Relaxed structures: SrGe2O5

In SrGe2O5, one Ge atom in 8 (6-fold site) was replaced by Ga or In. All runs used one cell of 32 atoms, in which the atoms and the lattice relaxed.

SrGe2O5 (C2/c), relaxed in r2SCAN+D3(BJ):
{"group": "C2/c", "cell": {"a": 6.669, "b": 8.975, "c": 6.898, "beta": 112.5}, "sites": [["Ge", "4a", 0, 0, 0], ["Ge", "4e", 0, 0.3084, 0.25], ["O", "4e", 0, 0.0633, 0.75], ["O", "8f", 0.1014, 0.1963, 0.1], ["O", "8f", 0.1954, 0.4278, 0.4264], ["Sr", "4e", 0, 0.3357, 0.75]]}

Ga substituting for Ge (6-fold site) in SrGe2O5 (C2/c), 1 in 8, spin-polarized, relaxed in r2SCAN:
{"group": "P-1", "cell": {"a": 6.708, "b": 7.707, "c": 8.066, "alpha": 69.62, "beta": 85.99, "gamma": 85.54}, "sites": [["Ga", "1g", 0, 0.5, 0.5], ["Ge", "1d", 0.5, 0, 0], ["Ge", "2i", 0.1247, 0.0564, 0.6762], ["Ge", "2i", 0.2502, 0.2451, 0.2468], ["Ge", "2i", 0.378, 0.4419, 0.8243], ["O", "2i", 0.0149, 0.84, 0.7349], ["O", "2i", 0.055, 0.7596, 0.3622], ["O", "2i", 0.1465, 0.4372, 0.3153], ["O", "2i", 0.2064, 0.411, 0.0048], ["O", "2i", 0.2388, 0.0382, 0.8751], ["O", "2i", 0.2693, 0.4597, 0.6267], ["O", "2i", 0.2933, 0.0844, 0.4924], ["O", "2i", 0.36, 0.0549, 0.1794], ["O", "2i", 0.4448, 0.7482, 0.1307], ["O", "2i", 0.4892, 0.6563, 0.7699], ["Sr", "2i", 0.0966, 0.7223, 0.0581], ["Sr", "2i", 0.4017, 0.7768, 0.4446]]}

Ga substituting for Ge (6-fold site) in SrGe2O5 (C2/c), 1 in 8, spin-polarized, relaxed in PBEsol:
{"group": "P-1", "cell": {"a": 6.708, "b": 7.703, "c": 8.066, "alpha": 69.7, "beta": 86.17, "gamma": 85.54}, "sites": [["Ga", "1g", 0, 0.5, 0.5], ["Ge", "1d", 0.5, 0, 0], ["Ge", "2i", 0.1251, 0.0569, 0.6769], ["Ge", "2i", 0.2496, 0.2469, 0.2478], ["Ge", "2i", 0.3779, 0.4417, 0.8239], ["O", "2i", 0.0159, 0.8388, 0.7371], ["O", "2i", 0.0573, 0.7598, 0.3612], ["O", "2i", 0.1454, 0.44, 0.3136], ["O", "2i", 0.2049, 0.4124, 0.0041], ["O", "2i", 0.237, 0.039, 0.8785], ["O", "2i", 0.2731, 0.4579, 0.6238], ["O", "2i", 0.2953, 0.0832, 0.4936], ["O", "2i", 0.3613, 0.0538, 0.1823], ["O", "2i", 0.4423, 0.7484, 0.1308], ["O", "2i", 0.4871, 0.6586, 0.7685], ["Sr", "2i", 0.0962, 0.7218, 0.0586], ["Sr", "2i", 0.4017, 0.7756, 0.4449]]}

Ga substituting for Ge (6-fold site) in SrGe2O5 (C2/c), 1 in 8, spin-polarized, relaxed in r2SCAN+D3(BJ):
{"group": "P-1", "cell": {"a": 6.669, "b": 7.658, "c": 8.069, "alpha": 69.58, "beta": 86.13, "gamma": 85.4}, "sites": [["Ga", "1g", 0, 0.5, 0.5], ["Ge", "1d", 0.5, 0, 0], ["Ge", "2i", 0.1253, 0.0535, 0.6749], ["Ge", "2i", 0.2502, 0.2452, 0.2468], ["Ge", "2i", 0.3771, 0.4448, 0.8254], ["O", "2i", 0.0172, 0.8354, 0.7355], ["O", "2i", 0.0554, 0.7609, 0.3645], ["O", "2i", 0.1514, 0.4389, 0.3168], ["O", "2i", 0.2058, 0.4141, 0.0057], ["O", "2i", 0.2395, 0.0387, 0.8731], ["O", "2i", 0.2683, 0.4592, 0.6285], ["O", "2i", 0.2939, 0.0818, 0.4915], ["O", "2i", 0.3552, 0.0535, 0.1777], ["O", "2i", 0.4445, 0.7467, 0.1287], ["O", "2i", 0.4867, 0.6611, 0.769], ["Sr", "2i", 0.0927, 0.7247, 0.0603], ["Sr", "2i", 0.4054, 0.7747, 0.4424]]}

In substituting for Ge (6-fold site) in SrGe2O5 (C2/c), 1 in 8, spin-polarized, relaxed in r2SCAN:
{"group": "P-1", "cell": {"a": 6.76, "b": 7.762, "c": 8.149, "alpha": 69.64, "beta": 86.1, "gamma": 85.9}, "sites": [["Ge", "1d", 0.5, 0, 0], ["Ge", "2i", 0.126, 0.0473, 0.6777], ["Ge", "2i", 0.2517, 0.2432, 0.2404], ["Ge", "2i", 0.3843, 0.4421, 0.8258], ["In", "1g", 0, 0.5, 0.5], ["O", "2i", 0.0156, 0.8322, 0.7384], ["O", "2i", 0.0588, 0.7774, 0.3518], ["O", "2i", 0.1686, 0.438, 0.3042], ["O", "2i", 0.2074, 0.4073, 0.9999], ["O", "2i", 0.2443, 0.0334, 0.8716], ["O", "2i", 0.2869, 0.4594, 0.6269], ["O", "2i", 0.2894, 0.0815, 0.4914], ["O", "2i", 0.3567, 0.0527, 0.1772], ["O", "2i", 0.4441, 0.7495, 0.1283], ["O", "2i", 0.4856, 0.6601, 0.7768], ["Sr", "2i", 0.1, 0.7223, 0.0558], ["Sr", "2i", 0.4103, 0.7781, 0.4426]]}

In substituting for Ge (6-fold site) in SrGe2O5 (C2/c), 1 in 8, spin-polarized, relaxed in PBEsol:
{"group": "P-1", "cell": {"a": 6.755, "b": 7.748, "c": 8.15, "alpha": 69.74, "beta": 86.34, "gamma": 85.89}, "sites": [["Ge", "1d", 0.5, 0, 0], ["Ge", "2i", 0.126, 0.0471, 0.6781], ["Ge", "2i", 0.2516, 0.2449, 0.2414], ["Ge", "2i", 0.3843, 0.4427, 0.8257], ["In", "1g", 0, 0.5, 0.5], ["O", "2i", 0.0169, 0.8298, 0.7401], ["O", "2i", 0.0614, 0.7777, 0.3514], ["O", "2i", 0.1694, 0.4419, 0.3031], ["O", "2i", 0.206, 0.4091, 0.9994], ["O", "2i", 0.242, 0.0344, 0.8746], ["O", "2i", 0.2902, 0.4577, 0.6247], ["O", "2i", 0.2913, 0.0803, 0.4925], ["O", "2i", 0.3575, 0.0511, 0.18], ["O", "2i", 0.4417, 0.7495, 0.1279], ["O", "2i", 0.4829, 0.6635, 0.775], ["Sr", "2i", 0.0986, 0.7227, 0.0566], ["Sr", "2i", 0.411, 0.7764, 0.4426]]}

In substituting for Ge (6-fold site) in SrGe2O5 (C2/c), 1 in 8, spin-polarized, relaxed in r2SCAN+D3(BJ):
{"group": "P-1", "cell": {"a": 6.72, "b": 7.706, "c": 8.151, "alpha": 69.64, "beta": 86.21, "gamma": 85.7}, "sites": [["Ge", "1d", 0.5, 0, 0], ["Ge", "2i", 0.1267, 0.0442, 0.6765], ["Ge", "2i", 0.2517, 0.2436, 0.2407], ["Ge", "2i", 0.3835, 0.445, 0.8273], ["In", "1g", 0, 0.5, 0.5], ["O", "2i", 0.0176, 0.8274, 0.7388], ["O", "2i", 0.0595, 0.7789, 0.3545], ["O", "2i", 0.175, 0.4402, 0.3062], ["O", "2i", 0.2066, 0.4105, 0.0011], ["O", "2i", 0.2442, 0.0345, 0.8697], ["O", "2i", 0.2863, 0.459, 0.6292], ["O", "2i", 0.2899, 0.079, 0.4905], ["O", "2i", 0.3524, 0.0514, 0.1757], ["O", "2i", 0.4438, 0.7483, 0.1259], ["O", "2i", 0.4827, 0.6651, 0.7764], ["Sr", "2i", 0.0957, 0.7249, 0.0583], ["Sr", "2i", 0.414, 0.7758, 0.4407]]}
